Relaxed point defects in Cs4InGa3Se8 (Cc)

Each is one defect in a periodic cell, named by the atoms that it adds and removes. Nearby atoms may have rearranged, and its site needn't be the most stable one. Unless it was free, the lattice is the bulk crystal's, which may come from another functional.

Cs in place of one Se atom (Cs17Ga12In4Se31, charge -1), loosely relaxed in r2SCAN:
64
Lattice="11.282 0 -0.0163 0 11.2821 0 -2.8354 0 16.7891" pbc="T T T"
Se 4.789 2.118 1.176
Se 7.892 5.067 1.241
Se 10.471 7.798 1.209
Se 1.733 11.014 1.178
Cs 10.443 2.326 1.662
Cs 2.197 4.9 1.722
Cs 5.148 7.384 1.691
Cs 7.582 10.644 1.7
Ga 3.392 0.823 2.61
Ga 9.186 6.399 2.718
In 0.537 9.364 2.774
In 6.831 2.897 2.948
Se 4.495 10.324 3.778
Se 2.126 7.745 4.024
Se 7.786 7.859 4.043
Se 2.086 2.283 4.063
Se 10.511 4.937 4.201
Se 10.349 10.896 4.32
Se 5.324 4.741 4.388
Ga 5.831 0.689 5.12
Ga 0.681 6.453 5.418
Ga 3.644 3.525 5.503
Ga 9.102 9.226 5.547
Cs 8.495 2.126 6.103
Cs 4.873 7.785 6.378
Cs 2.057 10.413 6.451
Cs 7.997 5.641 6.74
Se 2.299 5.266 6.833
Se -0.595 7.899 6.941
Se 7.464 10.195 6.99
Cs 0.548 2.505 7.146
Se 4.358 1.92 7.156
Se 9.089 3.504 9.574
Se 3.419 9.139 9.673
Se 0.668 0.402 9.796
Se 6.371 6.227 9.757
Cs 6.178 0.575 10.008
Cs 0.757 6.413 10.097
Cs 9.105 9.135 10.063
Cs 3.591 3.633 10.152
In -0.762 2.044 11.236
Ga 7.784 4.831 11.174
In 4.896 7.737 11.287
Ga 2.133 10.439 11.27
Se 9.176 6.319 12.447
Se 3.473 0.7 12.528
Se 6.309 3.469 12.489
Se 9.008 0.53 12.625
Se 0.814 3.56 12.587
Se 0.641 9.097 12.588
Se 3.437 6.186 12.726
Se 6.434 9.233 12.687
Ga 7.717 2.108 13.887
Ga -0.747 4.887 13.85
Ga 2.083 7.746 13.949
Ga 4.852 10.568 13.915
Cs 0.658 0.69 14.966
Cs 6.397 6.296 14.952
Cs -2.081 9.094 15.084
Cs 3.544 3.493 15.16
Se 6.218 0.781 15.322
Se -2.131 3.506 15.32
Se 0.593 6.347 15.325
Se 3.476 9.156 15.382

Cs in place of one Se atom (Cs17Ga12In4Se31, charge +2, atomic moments summing to 0.5 μB), loosely relaxed in r2SCAN:
64
Lattice="11.282 0 -0.0163 0 11.2821 0 -2.8354 0 16.7891" pbc="T T T"
Se 4.704 2.255 1.286
Se 7.81 5.013 1.348
Se 10.543 7.723 1.266
Se 2.062 10.748 1.305
Cs 10.306 2.278 1.433
Cs 1.924 5.214 1.438
Cs 5.098 7.567 1.611
Cs 7.967 10.414 1.599
Ga 4.051 0.25 2.24
Ga 9.251 6.351 2.802
In 0.738 9.106 2.926
In 6.337 3.566 2.955
Se -0.624 4.851 4.111
Se 7.814 7.764 4.115
Se 4.944 10.447 4.064
Se 7.87 1.987 4.236
Se 4.633 5.018 4.197
Cs 2.017 2.277 4.251
Se 2.307 7.608 4.283
Se -0.701 10.783 4.257
Ga 6.325 0.665 5.469
Ga 0.706 6.305 5.528
Ga 9.218 9.17 5.47
Ga 4.262 4.217 6.473
Cs 7.958 5.081 6.61
Cs 5.092 7.854 6.742
Cs 1.955 10.291 6.781
Se 4.683 1.79 6.879
Se -0.711 7.738 6.94
Se 7.663 10.455 6.89
Cs -0.998 1.898 6.974
Se 1.858 4.703 7.002
Se 9.049 3.585 9.692
Se 6.386 6.233 9.741
Se 3.462 9.201 9.697
Se 0.761 0.61 9.761
Cs 6.274 0.689 10.15
Cs 9.107 9.121 10.149
Cs 3.482 3.499 10.177
Cs 0.672 6.338 10.173
Ga 2.131 10.517 11.242
In -0.754 2.121 11.271
Ga 7.741 4.888 11.253
In 4.907 7.734 11.276
Se 3.483 0.732 12.545
Se 9.112 6.377 12.547
Se 0.635 9.158 12.532
Se 9.031 0.562 12.636
Se 6.261 3.52 12.555
Se 0.798 3.607 12.672
Se 3.411 6.218 12.702
Se 6.427 9.233 12.7
Ga 7.705 2.127 13.875
Ga -0.773 4.941 13.891
Ga 2.082 7.811 13.899
Ga 4.844 10.571 13.902
Cs 0.653 0.715 14.892
Cs 3.54 3.473 15.024
Cs 6.303 6.346 14.953
Cs -2.085 9.118 15.003
Se 6.225 0.768 15.315
Se -2.156 3.514 15.347
Se 0.606 6.429 15.312
Se 3.442 9.212 15.392

Ga in place of one Se atom (Cs16Ga13In4Se31, charge +1), relaxed in r2SCAN:
64
Lattice="11.282 0 -0.0163 0 11.2821 0 -2.8354 0 16.7891" pbc="T T T"
Se 10.515 7.632 1.246
Se 2.246 10.428 1.226
Se 7.847 4.932 1.392
Cs 5.052 7.618 1.531
Cs 10.551 2.167 1.645
Se 4.47 2.286 1.617
Cs 2.016 5.117 1.627
Cs 7.962 10.442 1.583
Ga 3.606 0.273 2.817
Ga 9.241 6.321 2.839
In 0.68 9.104 2.835
In 6.283 3.558 2.995
Se 5.238 10.213 3.903
Se 7.803 7.756 4.111
Se -0.626 4.882 4.201
Se 10.546 10.758 4.207
Se 7.869 2.008 4.272
Se 2.234 7.671 4.285
Ga 2.874 1.914 4.405
Se 4.976 5.352 4.359
Ga 6.328 0.523 5.344
Ga 3.243 4.074 5.36
Ga 9.174 9.191 5.463
Ga 0.62 6.443 5.555
Se 4.5 1.796 6.415
Cs 7.849 5.037 6.598
Cs -0.645 2.169 6.745
Cs 1.937 10.319 6.704
Cs 5.053 7.916 6.781
Se 7.716 10.528 6.912
Se -0.788 7.798 6.991
Se 2.02 5.137 7.103
Se 0.767 0.623 9.739
Se 9.048 3.55 9.664
Se 6.377 6.238 9.733
Se 3.443 9.232 9.715
Cs 6.288 0.7 10.11
Cs 3.494 3.511 10.097
Cs 9.126 9.17 10.132
Cs 0.653 6.387 10.226
Ga 7.741 4.876 11.226
In -0.748 2.112 11.261
In 4.899 7.744 11.276
Ga 2.127 10.56 11.258
Se 6.267 3.514 12.547
Se 9.111 6.357 12.532
Se 3.493 0.761 12.565
Se 0.643 9.201 12.572
Se 9.051 0.582 12.676
Se 0.792 3.597 12.683
Se 3.412 6.207 12.699
Se 6.442 9.247 12.677
Ga 7.713 2.15 13.905
Ga -0.771 4.944 13.908
Ga 2.082 7.802 13.905
Ga 4.878 10.595 13.903
Cs 0.673 0.738 15.028
Cs 6.302 6.307 14.97
Cs -2.101 9.086 15.033
Cs 3.493 3.476 15.159
Se 6.237 0.795 15.343
Se 0.601 6.426 15.328
Se -2.157 3.54 15.368
Se 3.48 9.2 15.357

Ga in place of one Se atom (Cs16Ga13In4Se31, charge +3), relaxed in r2SCAN:
64
Lattice="11.282 0 -0.0163 0 11.2821 0 -2.8354 0 16.7891" pbc="T T T"
Se 10.47 7.701 1.28
Cs 7.874 10.337 1.348
Se 2.193 10.735 1.342
Se 5.177 1.742 1.377
Se 8.011 4.879 1.371
Cs 10.662 2.106 1.474
Cs 4.876 7.81 1.528
Cs 2.004 5.039 1.604
In 6.201 3.66 2.627
In 0.687 9.19 2.75
Ga 3.545 0.74 2.875
Ga 9.218 6.383 2.89
Se 2.093 2.146 4.128
Se 7.661 7.771 4.119
Se -0.704 4.879 4.188
Se 4.908 10.453 4.195
Se 4.925 5.076 4.251
Se 2.179 7.768 4.262
Se 10.369 10.794 4.258
Ga 8.264 0.993 4.553
Ga 3.47 3.576 5.445
Ga 0.662 6.371 5.496
Ga 9.153 9.042 5.45
Ga 5.785 0.444 5.888
Cs 7.843 5.038 6.691
Cs 1.93 10.497 6.702
Cs 4.872 7.655 6.82
Se 7.839 10.828 6.801
Se 2.148 4.999 6.915
Se 5.002 2.315 6.969
Cs -0.364 2.385 6.953
Se -0.734 7.795 6.962
Se 3.495 9.263 9.644
Se 9.074 3.558 9.664
Se 6.427 6.268 9.73
Se 0.772 0.614 9.758
Cs 6.347 0.73 10.244
Cs 3.507 3.537 10.213
Cs 0.691 6.352 10.19
Cs 9.146 9.175 10.194
Ga 7.786 4.896 11.23
In 4.921 7.778 11.245
Ga 2.16 10.531 11.233
In -0.731 2.122 11.277
Se 3.504 0.737 12.55
Se 9.154 6.374 12.534
Se 0.666 9.17 12.528
Se 6.307 3.545 12.553
Se 3.436 6.221 12.645
Se 9.079 0.586 12.689
Se 0.818 3.61 12.674
Se 6.463 9.245 12.679
Ga 7.741 2.164 13.899
Ga -0.747 4.942 13.903
Ga 2.085 7.768 13.871
Ga 4.887 10.582 13.886
Cs 0.71 0.714 14.909
Cs 6.335 6.338 14.885
Cs 3.563 3.491 15.001
Cs -2.047 9.108 15.007
Se 6.244 0.8 15.32
Se 0.631 6.41 15.336
Se 3.469 9.171 15.325
Se -2.137 3.556 15.373

Ga in place of one Se atom (Cs16Ga13In4Se31, charge -1), loosely relaxed in r2SCAN:
64
Lattice="11.282 0 -0.0163 0 11.2821 0 -2.8354 0 16.7891" pbc="T T T"
Se 4.765 2.119 1.181
Se 7.661 5.183 1.291
Se 10.488 7.725 1.258
Se 2.161 10.648 1.397
Cs 10.75 2.095 1.59
Cs 7.753 10.511 1.604
Cs 2.179 4.889 1.747
Cs 4.893 7.792 1.804
Ga 3.615 0.768 2.818
Ga 9.116 6.396 2.772
In 6.511 3.261 2.901
In 0.59 9.194 2.928
Se 10.498 4.889 4.104
Se 5.088 10.678 4.119
Se 2.086 2.115 4.153
Se 4.877 4.98 4.235
Se 2.17 7.628 4.242
Se 7.689 7.769 4.151
Ga 8.435 1.936 4.321
Se 10.303 10.781 4.286
Ga 3.514 3.517 5.524
Ga 0.601 6.32 5.511
Ga 6.468 0.96 5.608
Ga 9.041 9.149 5.592
Cs 7.67 4.836 6.524
Cs 2.198 10.576 6.466
Cs 4.939 7.747 6.593
Cs -0.405 2.207 6.822
Se 2.018 4.91 6.957
Se -0.74 7.748 6.974
Se 4.754 2.117 7.094
Se 7.547 10.333 7.087
Se 9.099 3.571 9.655
Se 6.419 6.247 9.73
Se 3.448 9.207 9.659
Se 0.789 0.589 9.76
Cs 6.307 0.69 10.08
Cs 3.502 3.552 10.122
Cs 0.689 6.366 10.098
Cs 9.163 9.146 10.069
Ga 7.784 4.883 11.219
In 4.921 7.761 11.241
Ga 2.159 10.513 11.244
In -0.722 2.11 11.257
Se 3.51 0.737 12.545
Se 6.296 3.527 12.532
Se 9.151 6.377 12.523
Se 0.658 9.157 12.545
Se 9.062 0.568 12.65
Se 0.83 3.605 12.666
Se 3.435 6.213 12.665
Se 6.469 9.241 12.67
Ga 7.744 2.156 13.878
Ga -0.746 4.941 13.892
Ga 2.096 7.778 13.899
Ga 4.886 10.573 13.891
Cs 0.677 0.677 14.99
Cs 6.332 6.337 14.994
Cs 3.543 3.526 15.142
Cs -2.07 9.127 15.129
Se 6.262 0.786 15.302
Se 0.614 6.42 15.325
Se -2.136 3.547 15.352
Se 3.492 9.172 15.354

Ga in place of one Se atom (Cs16Ga13In4Se31, charge -3), loosely relaxed in r2SCAN:
64
Lattice="11.282 0 -0.0163 0 11.2821 0 -2.8354 0 16.7891" pbc="T T T"
Se 10.765 7.388 1.011
Se 4.979 2.103 1.249
Se 2.129 10.778 1.199
Se 7.824 4.967 1.338
Cs 10.606 2.145 1.764
Cs 2.227 4.911 1.77
Cs 5.03 7.598 1.816
Cs 7.635 10.72 1.754
Ga 9.34 6.352 2.615
Ga 3.574 0.736 2.667
In 0.326 9.325 2.939
In 6.808 3.065 3.124
Se 7.903 7.854 3.905
Se 2.108 2.167 4.028
Se 4.818 10.463 4.033
Se 2.313 7.622 4.081
Se -0.656 4.933 4.159
Se 5.112 4.775 4.386
Se 9.679 0.172 4.603
Ga 8.072 2.109 5.341
Ga 0.772 6.44 5.388
Ga 3.553 3.409 5.547
Ga 8.978 9.341 5.521
Ga 6.168 0.584 5.622
Cs 1.918 10.507 6.207
Cs 4.769 7.584 6.518
Cs 8.009 5.438 6.568
Se -0.62 7.951 6.833
Cs -0.149 2.422 6.863
Se 2.127 5.002 6.937
Se 4.388 1.794 7.147
Se 7.248 9.936 7.134
Se 3.431 9.21 9.633
Se 9.098 3.566 9.651
Se 6.409 6.227 9.746
Se 0.764 0.567 9.758
Cs 6.334 0.702 9.934
Cs 0.706 6.41 10.032
Cs 9.167 9.147 10.005
Cs 3.514 3.541 10.073
Ga 7.791 4.871 11.221
In 4.916 7.777 11.216
Ga 2.159 10.514 11.229
In -0.723 2.104 11.253
Se 3.531 0.727 12.521
Se 6.304 3.491 12.513
Se 9.164 6.377 12.508
Se 9.071 0.553 12.64
Se 0.827 3.615 12.646
Se 3.43 6.222 12.637
Se 0.669 9.161 12.551
Se 6.469 9.243 12.649
Ga 7.744 2.123 13.882
Ga -0.748 4.939 13.897
Ga 2.105 7.778 13.904
Ga 4.903 10.577 13.894
Cs 0.727 0.733 15.022
Cs 6.307 6.285 14.974
Cs 3.56 3.529 15.172
Cs -2.045 9.144 15.179
Se 6.258 0.781 15.321
Se -2.136 3.527 15.339
Se 0.636 6.404 15.323
Se 3.517 9.163 15.351

Ga in place of one Se atom (Cs16Ga13In4Se31, charge +2, atomic moments summing to 0.6 μB), relaxed in r2SCAN:
64
Lattice="11.282 0 -0.0163 0 11.2821 0 -2.8354 0 16.7891" pbc="T T T"
Se 10.505 7.664 1.247
Se 2.188 10.469 1.241
Se 7.834 4.959 1.385
Cs 5.041 7.625 1.509
Cs 10.596 2.138 1.59
Cs 1.963 5.156 1.585
Cs 7.944 10.455 1.566
Se 4.436 2.32 1.651
Ga 3.709 0.25 2.651
Ga 9.235 6.344 2.835
In 0.665 9.079 2.881
In 6.344 3.566 2.978
Se 5.137 10.258 3.99
Se 7.765 7.754 4.116
Se 7.902 2.008 4.244
Se -0.661 4.862 4.178
Se 10.545 10.757 4.227
Ga 2.831 1.955 4.324
Se 2.258 7.654 4.299
Se 4.983 5.32 4.355
Ga 6.365 0.578 5.34
Ga 0.612 6.41 5.51
Ga 9.179 9.165 5.458
Ga 3.536 4.014 5.619
Se 4.497 1.843 6.481
Cs 7.898 5.058 6.648
Cs 1.93 10.323 6.732
Cs -0.711 2.105 6.799
Cs 5.057 7.909 6.834
Se 7.688 10.529 6.885
Se 1.938 4.961 7.049
Se -0.763 7.778 6.983
Se 0.763 0.631 9.741
Se 9.048 3.553 9.662
Se 6.37 6.231 9.736
Se 3.44 9.234 9.707
Cs 6.287 0.71 10.142
Cs 3.486 3.509 10.155
Cs 0.657 6.377 10.234
Cs 9.12 9.168 10.151
Ga 7.744 4.873 11.228
In -0.752 2.12 11.267
In 4.894 7.75 11.275
Ga 2.121 10.562 11.254
Se 9.111 6.359 12.529
Se 3.491 0.756 12.562
Se 6.27 3.518 12.551
Se 0.643 9.198 12.565
Se 9.044 0.581 12.666
Se 0.797 3.608 12.673
Se 3.404 6.217 12.696
Se 6.433 9.256 12.672
Ga 7.721 2.154 13.9
Ga -0.775 4.938 13.899
Ga 2.079 7.808 13.905
Ga 4.875 10.597 13.907
Cs 6.309 6.322 14.934
Cs 0.675 0.744 14.97
Cs -2.108 9.089 14.993
Cs 3.505 3.473 15.099
Se 6.242 0.8 15.339
Se 0.593 6.424 15.32
Se -2.155 3.542 15.375
Se 3.467 9.214 15.365

Ga in place of one Se atom (Cs16Ga13In4Se31, charge -2, atomic moments summing to 0.5 μB), loosely relaxed in r2SCAN:
64
Lattice="11.282 0 -0.0163 0 11.2821 0 -2.8354 0 16.7891" pbc="T T T"
Se 4.917 2.074 1.228
Se 10.581 7.685 1.16
Se 7.816 5.028 1.319
Se 2.057 10.783 1.289
Cs 10.573 2.214 1.71
Cs 7.615 10.64 1.698
Cs 2.217 4.902 1.768
Cs 4.995 7.646 1.783
Ga 3.561 0.741 2.731
Ga 9.254 6.411 2.697
In 6.732 3.125 2.997
In 0.462 9.344 3.017
Se 7.78 7.809 4.024
Se 2.095 2.163 4.074
Se -0.662 4.953 4.114
Se 2.296 7.629 4.126
Se 4.825 10.481 4.076
Se 5.057 4.824 4.277
Se 9.895 11.217 4.394
Ga 8.209 1.933 4.91
Ga 0.743 6.416 5.422
Ga 3.565 3.442 5.52
Ga 9.002 9.249 5.54
Ga 6.249 0.627 5.596
Cs 2.02 10.529 6.375
Cs 7.928 5.156 6.529
Cs 4.836 7.608 6.549
Cs -0.233 2.393 6.837
Se 2.127 4.978 6.925
Se -0.648 7.881 6.877
Se 4.594 1.907 7.102
Se 7.335 10.068 7.113
Se 3.437 9.204 9.642
Se 9.098 3.567 9.656
Se 6.418 6.235 9.734
Se 0.776 0.577 9.755
Cs 6.319 0.687 10.018
Cs 9.17 9.135 10.035
Cs 3.521 3.533 10.082
Cs 0.709 6.388 10.058
Ga 7.788 4.879 11.222
In 4.921 7.767 11.225
Ga 2.158 10.511 11.234
In -0.719 2.105 11.255
Se 3.517 0.73 12.535
Se 6.306 3.509 12.529
Se 9.161 6.375 12.519
Se 9.066 0.564 12.648
Se 0.662 9.161 12.551
Se 0.829 3.609 12.657
Se 3.437 6.218 12.654
Se 6.471 9.242 12.658
Ga 7.739 2.134 13.895
Ga -0.741 4.943 13.9
Ga 2.099 7.778 13.904
Ga 4.896 10.573 13.895
Cs 0.69 0.71 15.023
Cs 6.335 6.328 14.998
Cs 3.556 3.52 15.155
Cs -2.06 9.155 15.165
Se 6.254 0.777 15.325
Se -2.129 3.535 15.35
Se 0.628 6.412 15.334
Se 3.505 9.163 15.353

Ga in place of one Cs atom (Cs15Ga13In4Se32, charge +2), loosely relaxed in r2SCAN:
64
Lattice="11.282 0 -0.0163 0 11.2821 0 -2.8354 0 16.7891" pbc="T T T"
Se 4.969 2.015 1.177
Se 10.463 7.809 1.165
Se 7.867 5.025 1.307
Se 2.204 10.692 1.318
Cs 10.749 2.279 1.504
Cs 4.82 7.629 1.508
Cs 7.76 10.592 1.61
Ga 3.647 0.757 2.696
In 6.362 3.486 2.74
Ga 9.216 6.471 2.679
In 0.664 9.187 2.749
Se 2.193 2.275 4.109
Se -0.547 5.019 4.113
Ga 2.066 4.894 4.168
Se 4.702 4.983 4.231
Se 2.158 7.535 4.244
Se 7.764 7.678 4.156
Se 4.858 10.587 4.172
Se 7.874 2.089 4.273
Se 10.543 10.694 4.265
Ga 9.108 9.192 5.45
Ga 6.376 0.652 5.46
Ga 3.781 3.258 5.675
Ga 0.433 6.608 5.682
Se 2.001 4.823 6.745
Cs 7.748 4.925 6.665
Cs 5.047 7.85 6.739
Cs 2.099 10.58 6.675
Cs -0.761 2.03 6.79
Se 7.689 10.504 6.918
Se 5.066 1.986 7.11
Se -0.849 7.882 7.12
Se 9.116 3.587 9.622
Se 3.496 9.242 9.64
Se 0.812 0.651 9.714
Se 6.421 6.282 9.7
Cs 3.524 3.535 10.187
Cs 0.719 6.365 10.194
Cs 9.13 9.204 10.235
Cs 6.358 0.672 10.26
In -0.715 2.133 11.246
Ga 7.794 4.9 11.186
Ga 2.182 10.562 11.208
In 4.943 7.789 11.254
Se 3.529 0.751 12.543
Se 6.318 3.532 12.491
Se 9.166 6.386 12.476
Se 0.699 9.196 12.502
Se 9.081 0.595 12.647
Se 0.84 3.63 12.626
Se 3.442 6.25 12.643
Se 6.474 9.254 12.708
Ga 7.773 2.195 13.882
Ga -0.735 4.957 13.864
Ga 2.096 7.803 13.893
Ga 4.891 10.593 13.922
Cs 0.68 0.741 14.907
Cs 6.385 6.306 14.9
Cs 3.562 3.534 14.993
Cs -2.009 9.108 15.001
Se 6.273 0.827 15.307
Se -2.109 3.58 15.335
Se 0.618 6.43 15.288
Se 3.484 9.195 15.372

Ga in place of one Cs atom (Cs15Ga13In4Se32, charge +1, atomic moments summing to 0.7 μB), loosely relaxed in r2SCAN:
64
Lattice="11.282 0 -0.0163 0 11.2821 0 -2.8354 0 16.7891" pbc="T T T"
Se 4.967 2.005 1.218
Se 10.454 7.803 1.206
Se 7.836 5.046 1.315
Se 2.221 10.66 1.324
Cs 10.802 2.341 1.569
Cs 4.77 7.584 1.576
Cs 7.767 10.598 1.622
Ga 3.656 0.711 2.745
Ga 9.176 6.478 2.734
In 6.376 3.483 2.783
In 0.66 9.197 2.792
Ga 2.07 4.888 3.88
Se 7.714 7.763 4.142
Se 2.21 2.113 4.168
Se 10.575 5.027 4.155
Se 4.941 10.534 4.156
Se 7.902 2.045 4.268
Se 4.837 4.985 4.303
Se 2.161 7.658 4.312
Se 10.506 10.725 4.26
Ga 6.38 0.649 5.481
Ga 9.112 9.2 5.47
Ga 3.741 3.296 5.63
Ga 0.472 6.556 5.636
Cs 7.759 4.941 6.633
Cs 2.115 10.584 6.644
Se 1.997 4.812 6.709
Cs 5.026 7.832 6.723
Cs -0.717 2.079 6.756
Se 7.703 10.516 6.96
Se 5.04 1.996 7.084
Se -0.828 7.859 7.09
Se 9.111 3.585 9.626
Se 3.495 9.246 9.646
Se 0.808 0.649 9.712
Se 6.426 6.282 9.702
Cs 3.523 3.535 10.136
Cs 6.353 0.682 10.225
Cs 0.715 6.363 10.152
Cs 9.14 9.201 10.2
In -0.715 2.13 11.239
Ga 7.793 4.902 11.185
In 4.944 7.786 11.246
Ga 2.175 10.565 11.207
Se 3.524 0.753 12.547
Se 6.308 3.541 12.491
Se 9.165 6.392 12.473
Se 0.691 9.2 12.503
Se 9.085 0.591 12.644
Se 0.841 3.626 12.621
Se 3.451 6.247 12.643
Se 6.469 9.248 12.707
Ga 7.766 2.192 13.869
Ga -0.734 4.96 13.856
Ga 2.092 7.8 13.882
Ga 4.896 10.601 13.925
Cs 0.684 0.742 14.924
Cs 6.381 6.314 14.917
Cs 3.553 3.534 15.023
Cs -2.022 9.113 15.033
Se 6.279 0.836 15.31
Se -2.113 3.576 15.317
Se 0.619 6.43 15.282
Se 3.483 9.188 15.354

In in place of one Se atom (Cs16Ga12In5Se31, charge +1), relaxed in r2SCAN:
64
Lattice="11.282 0 -0.0163 0 11.2821 0 -2.8354 0 16.7891" pbc="T T T"
Se 4.716 2.23 1.086
Se 7.818 5.181 1.217
Se 10.516 7.782 1.293
Cs 7.9 10.332 1.346
Se 2.136 10.757 1.421
Cs 10.664 2.199 1.523
Cs 2.201 4.972 1.746
Cs 4.858 7.842 1.719
In 6.54 3.369 2.563
Ga 3.634 0.884 2.773
Ga 9.174 6.42 2.805
In 0.524 9.355 2.903
Se 5.355 10.91 3.967
Se 10.543 4.89 4.089
Se 7.651 7.756 4.104
In 7.776 1.477 4.241
Se 2.113 2.105 4.17
Se 2.11 7.829 4.248
Se 5.128 4.779 4.306
Se 10.077 10.905 4.355
Ga 3.579 3.433 5.526
Ga 0.631 6.364 5.466
Ga 8.962 9.085 5.602
Ga 6.31 0.575 6.136
Cs 2.119 10.569 6.599
Cs 7.88 5.062 6.66
Cs 4.789 7.545 6.656
Cs -0.428 2.319 6.831
Se 2.09 4.929 6.871
Se -0.734 7.78 6.948
Se 4.68 1.975 7.219
Se 7.379 9.995 7.25
Se 3.486 9.224 9.644
Se 0.784 0.608 9.745
Se 9.101 3.555 9.655
Se 6.433 6.253 9.735
Cs 0.709 6.358 10.116
Cs 6.345 0.699 10.242
Cs 3.523 3.562 10.195
Cs 9.198 9.149 10.2
Ga 7.801 4.888 11.216
In 4.942 7.777 11.239
Ga 2.166 10.515 11.214
In -0.712 2.116 11.265
Se 3.509 0.734 12.532
Se 6.322 3.536 12.538
Se -2.101 6.372 12.529
Se 0.673 9.153 12.517
Se 3.45 6.225 12.644
Se 9.087 0.584 12.681
Se 0.829 3.615 12.667
Se 6.477 9.247 12.692
Ga 7.769 2.178 13.894
Ga -0.727 4.954 13.906
Ga 2.088 7.763 13.873
Ga 4.884 10.582 13.886
Cs 0.693 0.672 14.923
Cs 6.385 6.346 14.922
Cs 3.579 3.525 15.016
Cs -2.023 9.119 15.075
Se 6.263 0.808 15.3
Se 0.633 6.427 15.343
Se 3.464 9.171 15.323
Se -2.112 3.566 15.374

In in place of one Se atom (Cs16Ga12In5Se31, charge +3), relaxed in r2SCAN:
64
Lattice="11.282 0 -0.0163 0 11.2821 0 -2.8354 0 16.7891" pbc="T T T"
Se 5.188 1.729 1.349
Se 10.533 7.652 1.281
Cs 7.953 10.237 1.26
Se 7.99 4.89 1.362
Se 2.214 10.717 1.372
Cs 10.685 2.122 1.454
Cs 2.052 5.016 1.623
Cs 4.854 7.827 1.55
In 6.308 3.554 2.701
In 0.666 9.205 2.783
Ga 3.583 0.742 2.873
Ga 9.227 6.361 2.873
Se 2.108 2.107 4.144
Se 7.657 7.755 4.094
Se -0.707 4.863 4.191
Se 5.06 10.537 4.2
Se 10.313 10.806 4.225
Se 4.959 5.003 4.261
Se 2.173 7.773 4.279
In 7.991 1.155 4.378
Ga 9.107 9.067 5.437
Ga 3.455 3.563 5.457
Ga 0.645 6.371 5.496
Ga 5.687 0.376 6.112
Cs 7.845 5.057 6.7
Cs 1.873 10.476 6.701
Cs 4.851 7.625 6.801
Cs -0.406 2.361 6.93
Se 2.12 4.988 6.916
Se -0.768 7.811 6.942
Se 7.813 10.836 6.861
Se 4.927 2.315 7.065
Se 3.518 9.31 9.621
Se 0.768 0.647 9.745
Se 9.072 3.577 9.664
Se 6.426 6.289 9.724
Cs 3.488 3.556 10.239
Cs 0.673 6.354 10.175
Cs 9.132 9.188 10.189
Cs 6.356 0.756 10.278
Ga 7.783 4.922 11.228
In 4.919 7.805 11.232
Ga 2.164 10.568 11.21
In -0.736 2.14 11.278
Se 9.154 6.394 12.536
Se 0.669 9.193 12.492
Se 3.5 0.761 12.551
Se 6.308 3.57 12.556
Se 3.432 6.245 12.625
Se 9.083 0.599 12.695
Se 0.814 3.622 12.681
Se 6.458 9.255 12.687
Ga 2.073 7.788 13.846
Ga 7.745 2.182 13.898
Ga -0.75 4.956 13.906
Ga 4.878 10.595 13.882
Cs 0.707 0.72 14.913
Cs 6.333 6.345 14.887
Cs 3.552 3.519 15.007
Cs -2.029 9.113 15.007
Se 6.237 0.822 15.312
Se 0.63 6.433 15.325
Se 3.443 9.187 15.309
Se -2.138 3.573 15.378

In in place of one Se atom (Cs16Ga12In5Se31, charge -1), relaxed in r2SCAN:
64
Lattice="11.282 0 -0.0163 0 11.2821 0 -2.8354 0 16.7891" pbc="T T T"
Se 4.659 2.186 1.147
Se 10.506 7.709 1.248
Se 7.584 5.3 1.251
Se 2.217 10.582 1.412
Cs 10.925 1.963 1.491
Cs 7.812 10.458 1.589
Cs 2.139 4.928 1.748
Cs 4.867 7.827 1.818
Ga 3.618 0.785 2.814
In 6.406 3.373 2.828
Ga 9.093 6.411 2.755
In 0.627 9.138 2.937
Se 10.457 4.873 4.085
Se 5.136 10.73 4.097
In 8.501 1.99 4.194
Se 2.075 2.109 4.16
Se 7.684 7.778 4.159
Se 4.812 5.024 4.27
Se 2.18 7.578 4.271
Se 10.376 10.73 4.305
Ga 3.489 3.518 5.543
Ga 0.567 6.299 5.516
Ga 9.056 9.14 5.597
Ga 6.458 0.99 5.67
Cs 2.204 10.558 6.464
Cs 7.651 4.877 6.554
Cs 4.946 7.772 6.616
Cs -0.371 2.197 6.867
Se 1.982 4.903 6.969
Se -0.76 7.72 6.994
Se 4.696 2.107 7.13
Se 7.56 10.331 7.095
Se 9.094 3.561 9.656
Se 6.419 6.245 9.728
Se 3.45 9.203 9.665
Se 0.786 0.573 9.762
Cs 6.303 0.69 10.083
Cs 3.498 3.56 10.144
Cs 0.692 6.368 10.111
Cs 9.167 9.147 10.077
Ga 7.786 4.88 11.217
In 4.925 7.756 11.243
Ga 2.162 10.511 11.247
In -0.72 2.102 11.256
Se 3.518 0.732 12.544
Se 6.297 3.519 12.526
Se 9.159 6.377 12.51
Se 0.665 9.148 12.546
Se 9.063 0.567 12.653
Se 0.827 3.599 12.665
Se 3.437 6.216 12.671
Se 6.467 9.242 12.67
Ga 7.737 2.149 13.88
Ga -0.734 4.953 13.888
Ga 2.091 7.769 13.912
Ga 4.895 10.579 13.899
Cs 0.689 0.662 14.973
Cs 6.342 6.333 14.988
Cs 3.547 3.519 15.148
Cs -2.057 9.105 15.122
Se 6.262 0.788 15.323
Se -2.135 3.557 15.33
Se 0.616 6.414 15.347
Se 3.494 9.175 15.351
